Relaxed crystal structures

CsCo2Sb2 (I4/mmm), relaxed in r2SCAN:
{"group": "I4/mmm", "cell": {"a": 4.21, "c": 15.513}, "sites": [["Cs", "2a", 0, 0, 0], ["Co", "4d", 0, 0.5, 0.25], ["Sb", "4e", 0, 0, 0.3396]]}

CsCo2Sb2 (I4/mmm), no spin, relaxed in r2SCAN:
{"group": "I4/mmm", "cell": {"a": 3.97, "c": 16.311}, "sites": [["Cs", "2a", 0, 0, 0], ["Co", "4d", 0, 0.5, 0.25], ["Sb", "4e", 0, 0, 0.3397]]}

KRh2P2 (I4/mmm), relaxed in PBEsol:
{"group": "I4/mmm", "cell": {"a": 3.879, "c": 12.905}, "sites": [["K", "2a", 0, 0, 0], ["Rh", "4d", 0, 0.5, 0.25], ["P", "4e", 0, 0, 0.3487]]}

NaRh2P2 (Amm2), relaxed in r2SCAN:
{"group": "Amm2", "cell": {"a": 3.876, "b": 3.907, "c": 12.368}, "sites": [["Na", "2b", 0.5, 0, 0.2157], ["Rh", "2a", 0, 0, -0.0017], ["Rh", "2b", 0.5, 0, 0.4951], ["P", "2a", 0, 0, 0.6007], ["P", "2b", 0.5, 0, 0.8943]]}
